Relaxed structures: P42/mnm GeO2(100) on P42/ncm AuBr(001)

4 cells of GeO2(100) on 3 of AuBr(001), with [001] along [110]; the film is strained by +2.9% and +0.9% in the plane and −1.9% along its normal. The learned potential PET-MAD placed the film on the substrate, for up to three pairs of terminations. DFT then relaxed up to 6 Å on each side of the interface, with the rest of the substrate held and the rest of the film rigid, and the same atoms of each slab alone.

The interface (18 Au, 18 Br, 32 Ge and 64 O atoms), relaxed in r2SCAN+rVV10:
132
Lattice="4.1836 4.1836 0 -8.3673 4.1836 0 0 0 50.4" pbc="T T F"
Br 0.002 2.089 7.011
Br -4.181 6.273 7.011
Br 0.002 6.273 7.011
Au -5.226 3.131 9.006
Au -1.042 3.131 9.006
Au -7.319 5.225 9.004
Au -3.136 5.225 9.004
Au 1.048 5.225 9.004
Au -5.226 7.315 9.006
Br -6.273 4.176 10.991
Br -2.089 4.176 10.991
Br 2.095 4.176 10.991
Br -4.184 2.092 13.293
Br 0 2.092 13.293
Br -4.184 6.276 13.293
Au -1.046 1.046 15.279
Au -3.138 3.138 15.279
Au 1.046 3.138 15.279
Au -5.23 5.23 15.279
Au -1.046 5.23 15.279
Au -3.138 7.321 15.279
Br -6.276 4.184 17.265
Br -2.092 4.184 17.265
Br 2.092 4.184 17.265
Br -4.188 2.096 19.559
Br -0.038 2.131 19.567
Br -4.128 6.221 19.571
Au 1.035 1.056 21.515
Au -5.236 3.142 21.541
Au 1.048 5.225 21.53
Au -5.207 7.299 21.512
Au -1.055 3.144 21.594
Au -3.118 5.207 21.603
Br -6.301 4.202 23.505
Br 2.111 4.155 23.487
Br -2.087 4.168 23.614
O -1.537 1.617 26.328
O 0.552 3.708 26.33
O -4.669 4.739 26.324
O -2.577 6.832 26.325
Ge -0.13 2.3 27.285
Ge -5.356 3.336 27.287
Ge 1.963 4.391 27.286
Ge -3.266 5.429 27.283
O -0.417 0.491 28.074
O 1.677 2.583 28.072
O -3.552 3.627 28.078
O -1.46 5.72 28.079
O -1 3.168 28.626
O -6.231 4.213 28.621
O 1.091 5.261 28.626
O -4.139 6.306 28.62
Ge -2.678 2.755 29.456
Ge -0.587 4.846 29.455
Ge -5.816 5.891 29.451
Ge -3.725 7.983 29.451
O 0.91 1.258 30.304
O -4.319 2.303 30.308
O 3.001 3.349 30.304
O -2.228 4.396 30.308
O -1.704 1.78 30.748
O 0.389 3.871 30.746
O -4.842 4.917 30.746
O -2.75 7.009 30.745
Ge -0.063 2.229 31.605
Ge -5.293 3.275 31.605
Ge 2.029 4.321 31.605
Ge -3.201 5.367 31.605
O -0.521 0.599 32.476
O 1.571 2.691 32.476
O -3.658 3.737 32.476
O -1.567 5.829 32.476
O -1.044 3.216 32.891
O -6.274 4.262 32.891
O 1.047 5.308 32.891
O -4.182 6.354 32.891
Ge -2.679 2.751 33.763
Ge -0.587 4.843 33.763
Ge -5.816 5.889 33.763
Ge -3.724 7.981 33.763
O 0.916 1.246 34.633
O -4.313 2.292 34.633
O 3.008 3.338 34.633
O -2.221 4.383 34.633
O -1.698 1.769 35.05
O 0.394 3.861 35.05
O -4.836 4.907 35.05
O -2.744 6.998 35.05
Ge -0.063 2.229 35.92
Ge -5.293 3.275 35.92
Ge 2.029 4.321 35.92
Ge -3.201 5.367 35.92
O -0.521 0.599 36.791
O 1.571 2.691 36.791
O -3.658 3.737 36.791
O -1.567 5.829 36.791
O -1.044 3.216 37.207
O -6.274 4.262 37.207
O 1.047 5.308 37.207
O -4.182 6.354 37.207
Ge -2.679 2.751 38.079
Ge -0.587 4.843 38.079
Ge -5.816 5.889 38.079
Ge -3.724 7.981 38.079
O 0.912 1.254 38.94
O -4.317 2.3 38.94
O 3.004 3.346 38.94
O -2.226 4.392 38.94
O -1.704 1.78 39.38
O 0.388 3.872 39.38
O -4.842 4.918 39.38
O -2.75 7.009 39.38
Ge -0.064 2.23 40.235
Ge -5.294 3.276 40.235
Ge 2.028 4.322 40.235
Ge -3.202 5.368 40.235
O -0.479 0.553 41.066
O 1.613 2.645 41.066
O -3.617 3.691 41.066
O -1.525 5.783 41.066
O -0.936 3.105 41.615
O -6.165 4.151 41.615
O 1.156 5.196 41.615
O -4.074 6.242 41.615
Ge -2.745 2.813 42.407
Ge -0.653 4.905 42.407
Ge -5.883 5.951 42.407
Ge -3.791 8.042 42.407
O -4.144 2.119 43.371
O -2.052 4.211 43.371
O -7.281 5.257 43.371
O -5.189 7.349 43.371

The strained slab of P42/mnm GeO2(100) alone (32 Ge and 64 O atoms), relaxed in r2SCAN+rVV10:
96
Lattice="4.1836 4.1836 0 -8.3673 4.1836 0 0 0 30.24" pbc="T T F"
O -1.533 1.6 6.592
O 0.559 3.692 6.591
O -4.668 4.74 6.592
O -2.576 6.832 6.592
Ge -0.134 2.293 7.554
Ge -5.362 3.341 7.556
Ge 1.958 4.385 7.555
Ge -3.27 5.433 7.555
O -0.416 0.493 8.347
O 1.676 2.585 8.347
O -3.554 3.631 8.348
O -1.462 5.722 8.347
O -1.005 3.171 8.896
O -6.234 4.218 8.896
O 1.086 5.263 8.896
O -4.143 6.31 8.896
Ge -2.683 2.757 9.727
Ge -0.591 4.849 9.727
Ge -5.82 5.896 9.727
Ge -3.728 7.987 9.727
O 0.906 1.262 10.581
O -4.324 2.307 10.581
O 2.998 3.354 10.581
O -2.231 4.399 10.582
O -1.707 1.782 11.022
O 0.385 3.874 11.022
O -4.845 4.921 11.022
O -2.753 7.012 11.021
Ge -0.068 2.234 11.883
Ge -5.298 3.28 11.883
Ge 2.023 4.326 11.883
Ge -3.206 5.372 11.883
O -0.526 0.604 12.754
O 1.566 2.696 12.754
O -3.663 3.742 12.754
O -1.572 5.834 12.754
O -1.049 3.221 13.169
O -6.279 4.266 13.169
O 1.042 5.312 13.169
O -4.187 6.358 13.169
Ge -2.684 2.756 14.041
Ge -0.592 4.848 14.041
Ge -5.822 5.894 14.041
Ge -3.73 7.985 14.041
O 0.911 1.25 14.911
O -4.318 2.296 14.911
O 3.003 3.342 14.911
O -2.227 4.388 14.911
O -1.703 1.774 15.328
O 0.389 3.865 15.328
O -4.841 4.911 15.328
O -2.749 7.003 15.328
Ge -0.068 2.234 16.198
Ge -5.298 3.28 16.198
Ge 2.023 4.326 16.198
Ge -3.206 5.372 16.198
O -0.526 0.604 17.069
O 1.566 2.696 17.069
O -3.663 3.742 17.069
O -1.572 5.834 17.069
O -1.049 3.221 17.485
O -6.279 4.266 17.485
O 1.042 5.312 17.485
O -4.187 6.358 17.485
Ge -2.684 2.756 18.357
Ge -0.592 4.848 18.357
Ge -5.822 5.894 18.357
Ge -3.73 7.985 18.357
O 0.907 1.259 19.218
O -4.323 2.305 19.218
O 2.999 3.351 19.218
O -2.231 4.397 19.218
O -1.709 1.785 19.658
O 0.383 3.876 19.658
O -4.847 4.922 19.658
O -2.755 7.014 19.658
Ge -0.069 2.235 20.513
Ge -5.299 3.281 20.513
Ge 2.023 4.327 20.513
Ge -3.207 5.373 20.513
O -0.484 0.558 21.344
O 1.608 2.65 21.344
O -3.622 3.696 21.344
O -1.53 5.787 21.344
O -0.941 3.109 21.892
O -6.171 4.155 21.892
O 1.151 5.201 21.892
O -4.079 6.247 21.892
Ge -2.75 2.818 22.685
Ge -0.658 4.909 22.685
Ge -5.888 5.955 22.685
Ge -3.796 8.047 22.685
O -4.149 2.124 23.649
O -2.057 4.216 23.649
O -7.286 5.262 23.649
O -5.195 7.354 23.649
